Relaxed structures from a DFT study of Nb on W's site at the coherent twin boundary on (112) in W (Im-3m)

They can include metastable forms and reference structures, such as a clean host or a free molecule. Learned potentials proposed many of the starting structures, and made any amorphous part.

A guest at one site (NbW167), relaxed in r2SCAN with the slip held:
168
Lattice="0 -8.9631 0 8.2331 4.4815 0 0 0 36.4246" pbc="T T T"
W 0.916 -6.722 1.206
W 3.661 -6.722 1.205
W 0.916 -2.241 1.206
W 3.66 -2.241 1.206
W 6.405 -2.241 1.206
W 6.405 2.241 1.206
W 0.004 -4.482 2.5
W 2.748 -4.482 2.5
W 5.494 -4.481 2.5
W 0.004 0 2.5
W 2.748 0 2.5
W 5.494 -0.001 2.5
W 1.838 -6.722 3.793
W 1.836 -2.241 3.796
W 4.58 -2.241 3.797
W 7.326 -2.241 3.798
W 4.581 2.241 3.794
W 7.325 2.241 3.795
W 0.926 -4.479 5.081
W 3.672 -4.483 5.079
W 6.412 -4.484 5.082
W 0.926 -0.002 5.081
W 3.672 0.001 5.079
W 6.412 0.002 5.082
W 2.744 -6.722 6.381
W 2.742 -2.241 6.385
W 5.484 -2.241 6.382
W 8.227 -2.241 6.368
W 5.487 2.241 6.38
W 8.228 2.241 6.382
W 1.844 -4.466 7.642
W 4.582 -4.482 7.648
W 7.321 -4.482 7.647
W 1.844 -0.015 7.642
W 4.582 0.001 7.648
W 7.321 0.001 7.647
Nb 0.896 -6.722 9.022
W 3.673 -6.722 9.022
W 0.901 -2.241 9.022
W 3.651 -2.241 9.022
W 6.365 -2.241 9.022
W 6.395 2.241 9.022
W 1.844 -4.466 10.403
W 4.582 -4.482 10.396
W 7.321 -4.482 10.398
W 1.844 -0.015 10.403
W 4.582 0.001 10.396
W 7.321 0.001 10.398
W 2.744 -6.722 11.664
W 2.742 -2.241 11.659
W 5.484 -2.241 11.663
W 8.227 -2.241 11.677
W 5.487 2.241 11.665
W 8.228 2.241 11.663
W 0.926 -4.479 12.964
W 3.672 -4.483 12.966
W 6.412 -4.484 12.963
W 0.926 -0.002 12.964
W 3.672 0.001 12.966
W 6.412 0.002 12.963
W 1.836 -2.241 14.248
W 4.58 -2.241 14.248
W 7.326 -2.241 14.247
W 7.325 2.241 14.25
W 1.838 -6.722 14.252
W 4.581 2.241 14.251
W 0.004 -4.482 15.544
W 2.748 -4.482 15.545
W 5.494 -4.481 15.545
W 0.004 0 15.544
W 2.748 0 15.545
W 5.494 -0.001 15.545
W 0.916 -6.722 16.838
W 3.661 -6.722 16.839
W 0.916 -2.241 16.838
W 3.66 -2.241 16.839
W 6.405 -2.241 16.839
W 6.405 2.241 16.839
W 1.83 -4.482 18.133
W 4.574 -4.482 18.133
W 7.319 -4.482 18.133
W 1.83 0 18.133
W 4.574 0 18.133
W 7.319 0 18.133
W 2.743 -6.722 19.427
W 2.743 -2.241 19.427
W 5.487 -2.241 19.427
W 8.232 -2.241 19.427
W 5.487 2.241 19.427
W 8.232 2.241 19.427
W 0.911 -4.481 20.722
W 3.655 -4.481 20.721
W 6.4 -4.482 20.722
W 0.911 0 20.722
W 3.655 0 20.721
W 6.4 0 20.722
W 1.823 -6.722 22.017
W 1.822 -2.241 22.017
W 4.567 -2.241 22.017
W 7.311 -2.241 22.017
W 4.567 2.241 22.017
W 7.311 2.241 22.017
W 2.734 -4.482 23.303
W 5.478 -4.482 23.303
W 8.222 -4.481 23.303
W 2.734 0 23.303
W 5.478 0 23.303
W 8.222 0 23.303
W 0.915 -6.722 24.602
W 3.659 -6.722 24.602
W 0.915 -2.241 24.602
W 3.659 -2.241 24.602
W 6.404 -2.241 24.602
W 6.404 2.241 24.602
W 1.824 -4.482 25.866
W 4.568 -4.482 25.865
W 7.312 -4.482 25.865
W 1.824 0 25.866
W 4.568 0 25.865
W 7.312 0 25.865
W 0.013 -6.722 27.235
W 2.757 -6.722 27.235
W 0.012 -2.241 27.235
W 2.757 -2.241 27.235
W 5.501 -2.241 27.235
W 5.501 2.241 27.235
W 1.824 -4.482 28.604
W 4.568 -4.482 28.604
W 7.312 -4.482 28.604
W 1.824 0 28.604
W 4.568 0 28.604
W 7.312 0 28.604
W 0.915 -6.722 29.867
W 3.659 -6.722 29.867
W 0.915 -2.241 29.867
W 3.659 -2.241 29.867
W 6.404 -2.241 29.867
W 6.404 2.241 29.867
W 2.734 -4.482 31.166
W 5.478 -4.482 31.166
W 8.222 -4.481 31.166
W 2.734 0 31.166
W 5.478 0 31.166
W 8.222 0 31.166
W 1.823 -6.722 32.453
W 1.822 -2.241 32.453
W 4.567 -2.241 32.453
W 7.311 -2.241 32.453
W 4.567 2.241 32.453
W 7.311 2.241 32.453
W 0.911 -4.481 33.748
W 3.655 -4.481 33.748
W 6.4 -4.482 33.748
W 0.911 0 33.748
W 3.655 0 33.748
W 6.4 0 33.748
W 2.743 -6.722 35.042
W 2.743 -2.241 35.042
W 5.487 -2.241 35.043
W 8.232 -2.241 35.042
W 5.487 2.241 35.042
W 8.232 2.241 35.042
W 1.83 -4.482 36.336
W 4.574 -4.482 36.336
W 7.319 -4.482 36.336
W 1.83 0 36.336
W 4.574 0 36.336
W 7.319 0 36.336

A guest at one site (NbW167), relaxed in r2SCAN with the slip held:
168
Lattice="0 -8.9631 0 8.2331 4.4815 0 0 0 36.4246" pbc="T T T"
W 0.916 -6.722 1.207
W 3.66 -6.722 1.206
W 0.916 -2.241 1.207
W 3.66 -2.241 1.206
W 6.406 -2.241 1.206
W 6.406 2.241 1.206
W 0.004 -4.482 2.5
W 2.747 -4.482 2.501
W 5.491 -4.482 2.501
W 0.005 0 2.504
W 2.749 0 2.497
W 5.492 0 2.498
W 1.836 -6.721 3.795
W 1.836 -2.242 3.795
W 4.582 -2.24 3.793
W 7.322 -2.24 3.794
W 4.582 2.24 3.793
W 7.322 2.24 3.794
W 0.921 -4.482 5.082
W 3.668 -4.482 5.086
W 6.412 -4.482 5.082
W 0.92 0 5.075
W 3.671 0 5.084
W 6.415 0 5.078
W 2.748 -6.711 6.378
W 2.748 -2.252 6.378
W 5.488 -2.241 6.381
W 8.23 -2.239 6.384
W 5.488 2.241 6.381
W 8.23 2.239 6.384
W 4.587 -4.482 7.65
W 7.304 -4.482 7.649
W 4.611 0 7.644
W 7.324 0 7.645
W 1.84 -4.482 7.651
Nb 1.848 0 7.677
W 0.901 -6.696 9.036
W 3.651 -6.711 9.03
W 0.901 -2.268 9.036
W 3.651 -2.252 9.03
W 6.393 -2.239 9.025
W 6.393 2.239 9.025
W 1.835 -4.482 10.4
W 4.584 -4.482 10.394
W 7.336 -4.482 10.386
W 1.832 0 10.433
W 4.566 0 10.387
W 7.318 0 10.397
W 2.745 -6.717 11.665
W 2.745 -2.246 11.665
W 5.489 -2.241 11.66
W 8.228 -2.237 11.665
W 5.489 2.241 11.66
W 8.228 2.237 11.665
W 0.923 -4.482 12.963
W 3.671 -4.482 12.96
W 6.415 -4.482 12.96
W 0.926 0 12.961
W 3.675 0 12.964
W 6.411 0 12.961
W 1.837 -6.722 14.249
W 1.837 -2.241 14.249
W 4.581 -2.241 14.248
W 7.326 -2.242 14.247
W 4.581 2.241 14.248
W 7.326 2.242 14.247
W 0.004 -4.482 15.543
W 2.749 -4.482 15.543
W 5.493 -4.482 15.542
W 0.004 0 15.545
W 2.748 0 15.543
W 5.494 0 15.544
W 0.917 -6.722 16.838
W 3.661 -6.722 16.837
W 0.917 -2.241 16.838
W 3.661 -2.241 16.837
W 6.405 -2.24 16.838
W 6.405 2.24 16.838
W 1.83 -4.482 18.132
W 4.575 -4.482 18.132
W 7.319 -4.482 18.131
W 1.831 0 18.133
W 4.574 0 18.132
W 7.319 0 18.132
W 2.743 -6.722 19.426
W 2.743 -2.241 19.426
W 5.488 -2.241 19.426
W 8.232 -2.241 19.426
W 5.488 2.241 19.426
W 8.232 2.241 19.426
W 0.912 -4.482 20.72
W 3.656 -4.482 20.72
W 6.4 -4.482 20.721
W 0.911 0 20.72
W 3.656 0 20.72
W 6.4 0 20.72
W 1.823 -6.722 22.016
W 1.823 -2.241 22.016
W 4.567 -2.241 22.016
W 7.312 -2.241 22.016
W 4.567 2.241 22.016
W 7.312 2.241 22.016
W 2.734 -4.482 23.302
W 5.478 -4.482 23.302
W 8.222 -4.482 23.302
W 2.733 0 23.302
W 5.478 0 23.302
W 8.222 0 23.302
W 0.915 -6.722 24.601
W 3.659 -6.722 24.601
W 0.915 -2.241 24.601
W 3.659 -2.241 24.601
W 6.404 -2.241 24.601
W 6.404 2.241 24.601
W 1.823 -4.482 25.865
W 4.567 -4.482 25.864
W 7.311 -4.482 25.865
W 1.823 0 25.865
W 4.567 0 25.865
W 7.312 0 25.865
W 0.011 -6.722 27.234
W 2.756 -6.722 27.234
W 0.011 -2.241 27.234
W 2.756 -2.241 27.234
W 5.5 -2.241 27.234
W 5.5 2.241 27.234
W 1.823 -4.482 28.603
W 4.567 -4.482 28.603
W 7.312 -4.482 28.603
W 1.822 0 28.603
W 4.568 0 28.603
W 7.312 0 28.604
W 0.915 -6.722 29.867
W 3.659 -6.722 29.867
W 0.915 -2.241 29.867
W 3.659 -2.241 29.867
W 6.403 -2.241 29.867
W 6.403 2.241 29.867
W 2.733 -4.482 31.166
W 5.477 -4.482 31.166
W 8.222 -4.482 31.167
W 2.733 0 31.166
W 5.477 0 31.166
W 8.222 0 31.166
W 1.822 -6.722 32.452
W 1.822 -2.241 32.452
W 4.567 -2.241 32.453
W 7.311 -2.241 32.452
W 4.567 2.241 32.453
W 7.311 2.241 32.452
W 0.911 -4.482 33.748
W 3.655 -4.482 33.747
W 6.399 -4.482 33.748
W 0.911 0 33.747
W 3.655 0 33.748
W 6.399 0 33.747
W 2.743 -6.722 35.042
W 2.743 -2.241 35.042
W 5.487 -2.241 35.042
W 8.232 -2.241 35.042
W 5.487 2.241 35.042
W 8.232 2.241 35.042
W 1.83 -4.482 36.336
W 4.574 -4.482 36.337
W 7.318 -4.482 36.337
W 1.829 0 36.338
W 4.574 0 36.336
W 7.318 0 36.336

A guest at one site (NbW167), relaxed in r2SCAN with the slip held:
168
Lattice="0 -8.9631 0 8.2331 4.4815 0 0 0 36.4246" pbc="T T T"
W 0.918 -6.722 1.203
W 3.662 -6.722 1.203
W 0.916 -2.241 1.207
W 3.661 -2.241 1.208
W 6.407 -2.241 1.209
W 6.405 2.241 1.206
W 0.004 -4.479 2.5
W 2.749 -4.482 2.498
W 5.49 -4.483 2.5
W 0.004 -0.002 2.5
W 2.749 0 2.498
W 5.49 0.002 2.5
W 1.838 -6.722 3.793
W 1.835 -2.241 3.8
W 4.577 -2.241 3.796
W 7.319 -2.241 3.783
W 4.578 2.241 3.793
W 7.32 2.241 3.795
W 0.928 -4.469 5.079
W 3.668 -4.481 5.084
W 6.408 -4.486 5.084
W 0.928 -0.012 5.079
W 3.668 0 5.084
W 6.408 0.004 5.084
W 2.755 -6.722 6.385
W 2.748 -2.241 6.389
W 5.471 -2.241 6.387
Nb 8.228 -2.241 6.389
W 5.48 2.241 6.383
W 8.232 2.241 6.387
W 1.841 -4.477 7.657
W 4.579 -4.482 7.655
W 7.317 -4.496 7.663
W 1.841 -0.005 7.657
W 4.579 0 7.655
W 7.317 0.014 7.663
W 0.908 -6.722 9.039
W 3.648 -6.722 9.026
W 0.906 -2.241 9.029
W 3.648 -2.241 9.03
W 6.391 -2.241 9.032
W 6.393 2.241 9.021
W 1.838 -4.48 10.4
W 4.582 -4.482 10.396
W 7.327 -4.481 10.402
W 1.838 -0.002 10.4
W 4.582 0 10.396
W 7.327 -0.001 10.402
W 0.001 -6.722 11.666
W 2.746 -6.722 11.662
W 0 -2.241 11.661
W 2.745 -2.241 11.661
W 5.489 -2.241 11.662
W 5.49 2.241 11.66
W 0.928 -4.481 12.962
W 3.672 -4.482 12.961
W 6.415 -4.481 12.961
W 0.928 0 12.962
W 3.672 0 12.961
W 6.415 0 12.961
W 1.838 -6.722 14.248
W 1.837 -2.241 14.247
W 4.582 -2.241 14.247
W 7.327 -2.241 14.247
W 4.582 2.241 14.247
W 7.326 2.241 14.247
W 0.004 -4.481 15.543
W 2.749 -4.481 15.543
W 5.493 -4.481 15.543
W 0.004 0 15.543
W 2.749 0 15.543
W 5.493 0 15.543
W 0.916 -6.722 16.837
W 3.661 -6.722 16.837
W 0.916 -2.241 16.837
W 3.661 -2.241 16.837
W 6.405 -2.241 16.838
W 6.405 2.241 16.837
W 1.83 -4.482 18.131
W 4.574 -4.482 18.131
W 7.318 -4.482 18.131
W 1.83 0 18.131
W 4.574 0 18.131
W 7.318 0 18.131
W 2.743 -6.722 19.425
W 2.743 -2.241 19.425
W 5.487 -2.241 19.425
W 8.231 -2.241 19.425
W 5.487 2.241 19.425
W 8.231 2.241 19.425
W 0.91 -4.482 20.72
W 3.655 -4.482 20.72
W 6.399 -4.482 20.72
W 0.91 0 20.72
W 3.655 0 20.72
W 6.399 0 20.72
W 1.821 -6.722 22.015
W 1.822 -2.241 22.015
W 4.566 -2.241 22.015
W 7.31 -2.241 22.015
W 4.566 2.241 22.015
W 7.31 2.241 22.015
W 2.732 -4.482 23.302
W 5.477 -4.482 23.302
W 8.221 -4.482 23.301
W 2.732 0 23.302
W 5.477 0 23.302
W 8.221 0 23.301
W 0.914 -6.722 24.601
W 3.658 -6.722 24.601
W 0.913 -2.241 24.601
W 3.658 -2.241 24.601
W 6.402 -2.241 24.601
W 6.402 2.241 24.601
W 1.822 -4.482 25.864
W 4.566 -4.482 25.864
W 7.31 -4.482 25.864
W 1.822 0 25.864
W 4.566 0 25.864
W 7.31 0 25.864
W 0.01 -6.722 27.233
W 2.755 -6.722 27.234
W 0.01 -2.241 27.234
W 2.755 -2.241 27.234
W 5.499 -2.241 27.234
W 5.499 2.241 27.234
W 1.824 -4.482 28.603
W 4.568 -4.481 28.603
W 7.312 -4.481 28.603
W 1.824 0 28.603
W 4.568 0 28.603
W 7.312 0 28.603
W 0.916 -6.722 29.867
W 3.66 -6.722 29.867
W 0.916 -2.241 29.866
W 3.66 -2.241 29.867
W 6.405 -2.241 29.867
W 6.405 2.241 29.867
W 2.735 -4.481 31.166
W 5.479 -4.482 31.166
W 8.224 -4.482 31.166
W 2.735 0 31.166
W 5.479 0 31.166
W 8.224 0 31.166
W 1.824 -6.722 32.452
W 1.824 -2.241 32.452
W 4.569 -2.241 32.452
W 7.313 -2.241 32.452
W 4.569 2.241 32.452
W 7.313 2.241 32.452
W 0.912 -4.482 33.747
W 3.657 -4.482 33.747
W 6.402 -4.482 33.747
W 0.912 0 33.747
W 3.657 0 33.747
W 6.402 0 33.747
W 0 -6.722 35.043
W 2.745 -6.722 35.041
W 0 -2.241 35.042
W 2.744 -2.241 35.042
W 5.488 -2.241 35.042
W 5.489 2.241 35.041
W 1.831 -4.482 36.336
W 4.576 -4.481 36.336
W 7.32 -4.482 36.337
W 1.831 0 36.336
W 4.576 -0.001 36.336
W 7.32 0 36.337

A guest at one site (NbW167), relaxed in r2SCAN with the slip held:
168
Lattice="0 -8.9631 0 8.2331 4.4815 0 0 0 36.4246" pbc="T T T"
Nb 0.916 -6.722 1.211
W 3.675 -6.722 1.21
W 0.916 -2.241 1.211
W 3.667 -2.241 1.214
W 6.39 -2.241 1.212
W 6.399 2.241 1.208
W 2.753 -4.478 2.511
W 5.493 -4.482 2.51
W 2.753 -0.004 2.511
W 5.493 0 2.51
W 8.232 0.014 2.514
W 8.232 4.468 2.514
W 1.842 -6.722 3.819
W 1.841 -2.241 3.807
W 4.583 -2.241 3.81
W 7.324 -2.241 3.811
W 4.585 2.241 3.806
W 7.327 2.241 3.803
W 0.926 -4.479 5.095
W 3.673 -4.48 5.094
W 6.414 -4.482 5.095
W 0.926 -0.002 5.095
W 3.673 -0.002 5.094
W 6.414 0 5.095
W 2.744 -6.722 6.39
W 0.001 -2.241 6.392
W 2.745 -2.241 6.394
W 5.488 -2.241 6.396
W 8.232 -2.241 6.396
W 5.49 2.241 6.391
W 1.836 -4.481 7.656
W 4.58 -4.482 7.657
W 7.324 -4.482 7.657
W 1.836 0 7.656
W 4.58 0.001 7.657
W 7.324 0 7.657
W 0.904 -6.722 9.026
W 3.648 -6.722 9.026
W 0.903 -2.241 9.026
W 3.648 -2.241 9.027
W 6.392 -2.241 9.027
W 6.392 2.241 9.027
W 1.836 -4.481 10.396
W 4.581 -4.482 10.397
W 7.325 -4.482 10.396
W 1.836 0 10.396
W 4.581 0 10.397
W 7.325 0 10.396
W 0 -6.722 11.659
W 2.745 -6.722 11.659
W 0 -2.241 11.659
W 2.745 -2.241 11.659
W 5.489 -2.241 11.66
W 5.489 2.241 11.659
W 0.926 -4.481 12.959
W 3.671 -4.482 12.959
W 6.415 -4.482 12.959
W 0.926 0 12.959
W 3.671 0 12.959
W 6.415 0 12.959
W 1.837 -6.722 14.245
W 1.837 -2.241 14.245
W 4.581 -2.241 14.245
W 7.326 -2.241 14.245
W 4.581 2.241 14.245
W 7.326 2.241 14.245
W 0.004 -4.482 15.54
W 2.749 -4.481 15.54
W 5.493 -4.482 15.54
W 0.004 0 15.54
W 2.749 0 15.54
W 5.493 0 15.54
W 0.916 -6.722 16.835
W 3.661 -6.722 16.835
W 0.916 -2.241 16.835
W 3.661 -2.241 16.835
W 6.405 -2.241 16.835
W 6.405 2.241 16.835
W 1.83 -4.482 18.129
W 4.574 -4.482 18.129
W 7.318 -4.482 18.129
W 1.83 0 18.129
W 4.574 0 18.129
W 7.318 0 18.129
W 2.743 -6.722 19.423
W 2.743 -2.241 19.423
W 5.487 -2.241 19.423
W 8.232 -2.241 19.423
W 5.487 2.241 19.423
W 8.232 2.241 19.423
W 0.911 -4.482 20.718
W 3.655 -4.482 20.717
W 6.399 -4.482 20.718
W 0.911 0 20.718
W 3.655 0 20.717
W 6.399 0 20.718
W 1.822 -6.722 22.013
W 1.822 -2.241 22.013
W 4.566 -2.241 22.013
W 7.311 -2.241 22.013
W 4.566 2.241 22.013
W 7.311 2.241 22.013
W 2.733 -4.481 23.299
W 5.477 -4.481 23.299
W 8.222 -4.482 23.299
W 2.733 0 23.299
W 5.477 0 23.299
W 8.222 0 23.299
W 0.914 -6.722 24.599
W 3.659 -6.722 24.598
W 0.914 -2.241 24.599
W 3.659 -2.241 24.598
W 6.403 -2.241 24.599
W 6.403 2.241 24.599
W 1.822 -4.481 25.862
W 4.567 -4.482 25.862
W 7.311 -4.482 25.862
W 1.822 0 25.862
W 4.567 0 25.862
W 7.311 0 25.862
W 0.011 -6.722 27.231
W 2.755 -6.722 27.231
W 0.011 -2.241 27.232
W 2.756 -2.241 27.231
W 5.5 -2.241 27.231
W 5.5 2.241 27.231
W 1.823 -4.482 28.601
W 4.568 -4.482 28.6
W 7.312 -4.481 28.601
W 1.823 0 28.601
W 4.568 0 28.6
W 7.312 0 28.601
W 0.914 -6.722 29.865
W 3.66 -6.722 29.864
W 0.915 -2.241 29.865
W 3.659 -2.241 29.865
W 6.403 -2.241 29.865
W 6.404 2.241 29.864
W 2.733 -4.481 31.164
W 5.478 -4.481 31.164
W 8.222 -4.482 31.165
W 2.733 0 31.164
W 5.478 0 31.164
W 8.222 0 31.165
W 1.824 -6.722 32.448
W 4.567 2.241 32.448
W 1.822 -2.241 32.452
W 4.566 -2.241 32.452
W 7.311 -2.241 32.453
W 7.31 2.241 32.45
W 0.911 -4.479 33.745
W 3.656 -4.482 33.744
W 6.397 -4.483 33.745
W 0.911 -0.002 33.745
W 3.656 0 33.744
W 6.397 0.002 33.745
W 2.745 -6.722 35.038
W 2.741 -2.241 35.045
W 5.484 -2.241 35.042
W 8.226 -2.241 35.029
W 5.485 2.241 35.038
W 8.227 2.241 35.041
W 1.834 -4.468 36.332
W 4.574 -4.481 36.337
W 7.313 -4.485 36.337
W 1.834 -0.013 36.332
W 4.574 0 36.337
W 7.313 0.004 36.337

A guest at one site (NbW167), relaxed in r2SCAN with the slip held:
168
Lattice="0 -8.9631 0 8.2331 4.4815 0 0 0 36.4246" pbc="T T T"
W 0.912 -6.709 1.22
W 3.666 -6.718 1.216
W 0.912 -2.254 1.22
W 3.666 -2.245 1.216
W 6.406 -2.241 1.215
W 6.406 2.241 1.215
W 0.006 -4.482 2.507
W 2.753 -4.482 2.511
W 5.495 -4.482 2.514
W 0.002 0 2.515
W 2.754 0 2.523
W 5.496 0 2.51
W 1.837 -6.72 3.808
W 1.837 -2.243 3.808
W 4.584 -2.243 3.808
W 7.325 -2.241 3.809
W 4.584 2.243 3.808
W 7.325 2.241 3.809
W 0.927 -4.482 5.092
W 3.671 -4.482 5.094
W 6.415 -4.482 5.096
W 0.925 0 5.096
W 3.67 0 5.09
W 6.416 0 5.092
W 0 -6.722 6.393
W 2.744 -6.722 6.393
W 0 -2.241 6.393
W 2.744 -2.241 6.393
W 5.488 -2.24 6.393
W 5.488 2.24 6.393
W 1.836 -4.482 7.656
W 4.58 -4.482 7.657
W 7.324 -4.482 7.657
W 1.837 0 7.656
W 4.58 0 7.656
W 7.324 0 7.656
W 0.904 -6.722 9.026
W 3.648 -6.722 9.026
W 0.904 -2.241 9.026
W 3.648 -2.241 9.026
W 6.392 -2.241 9.027
W 6.392 2.241 9.027
W 1.837 -4.482 10.396
W 4.581 -4.482 10.396
W 7.325 -4.482 10.396
W 1.836 0 10.396
W 4.581 0 10.396
W 7.326 0 10.396
W 0 -6.722 11.659
W 2.745 -6.722 11.659
W 0 -2.241 11.659
W 2.745 -2.241 11.659
W 5.489 -2.241 11.659
W 5.489 2.241 11.659
W 0.926 -4.482 12.958
W 3.671 -4.482 12.958
W 6.415 -4.482 12.958
W 0.926 0 12.958
W 3.671 0 12.958
W 6.415 0 12.958
W 1.837 -6.722 14.245
W 1.837 -2.241 14.245
W 4.581 -2.241 14.245
W 7.326 -2.241 14.245
W 4.581 2.241 14.245
W 7.326 2.241 14.245
W 0.004 -4.482 15.54
W 2.748 -4.482 15.54
W 5.493 -4.482 15.54
W 0.004 0 15.54
W 2.749 0 15.54
W 5.493 0 15.54
W 0.916 -6.722 16.834
W 3.661 -6.722 16.834
W 0.916 -2.241 16.834
W 3.661 -2.241 16.834
W 6.405 -2.241 16.834
W 6.405 2.241 16.834
W 1.83 -4.482 18.128
W 4.574 -4.482 18.128
W 7.318 -4.482 18.128
W 1.83 0 18.128
W 4.574 0 18.128
W 7.318 0 18.128
W 2.743 -6.722 19.423
W 2.743 -2.241 19.423
W 5.487 -2.241 19.423
W 8.232 -2.241 19.423
W 5.487 2.241 19.423
W 8.232 2.241 19.423
W 0.911 -4.482 20.717
W 3.655 -4.482 20.717
W 6.399 -4.482 20.717
W 0.911 0 20.717
W 3.655 0 20.717
W 6.399 0 20.717
W 1.822 -6.722 22.012
W 1.822 -2.241 22.012
W 4.566 -2.241 22.012
W 7.311 -2.241 22.012
W 4.566 2.241 22.012
W 7.311 2.241 22.012
W 2.733 -4.482 23.299
W 5.477 -4.482 23.299
W 8.222 -4.482 23.299
W 2.733 0 23.299
W 5.477 0 23.299
W 8.222 0 23.299
W 0.914 -6.722 24.598
W 3.659 -6.722 24.598
W 0.914 -2.241 24.598
W 3.659 -2.241 24.598
W 6.403 -2.241 24.598
W 6.403 2.241 24.598
W 1.823 -4.482 25.861
W 4.567 -4.482 25.861
W 7.311 -4.482 25.861
W 1.823 0 25.861
W 4.567 0 25.861
W 7.312 0 25.861
W 0.011 -6.722 27.231
W 2.755 -6.722 27.231
W 0.011 -2.241 27.231
W 2.755 -2.241 27.231
W 5.5 -2.241 27.23
W 5.5 2.241 27.23
W 1.823 -4.482 28.601
W 4.568 -4.482 28.601
W 7.312 -4.482 28.601
W 1.822 0 28.601
W 4.568 0 28.6
W 7.312 0 28.6
W 0.915 -6.722 29.864
W 3.659 -6.722 29.864
W 0.915 -2.241 29.864
W 3.659 -2.241 29.864
W 6.404 -2.241 29.864
W 6.404 2.241 29.864
W 2.732 -4.482 31.165
W 5.476 -4.482 31.165
W 8.222 -4.482 31.167
W 2.734 0 31.161
W 5.478 0 31.161
W 8.221 0 31.163
W 1.822 -6.72 32.449
W 1.822 -2.243 32.449
W 4.567 -2.241 32.448
W 7.308 -2.239 32.449
W 4.567 2.241 32.448
W 7.308 2.239 32.449
W 0.906 -4.482 33.746
W 6.396 -4.482 33.747
W 0.906 0 33.734
W 3.657 0 33.742
W 6.398 0 33.743
W 3.653 -4.482 33.75
W 2.747 -6.709 35.037
W 2.747 -2.254 35.037
W 5.487 -2.241 35.042
W 8.227 -2.237 35.041
W 5.487 2.241 35.042
W 8.227 2.237 35.041
W 1.83 -4.482 36.341
W 4.58 -4.482 36.343
W 7.304 -4.482 36.341
Nb 1.83 0 36.341
W 4.588 0 36.34
W 7.312 0 36.338
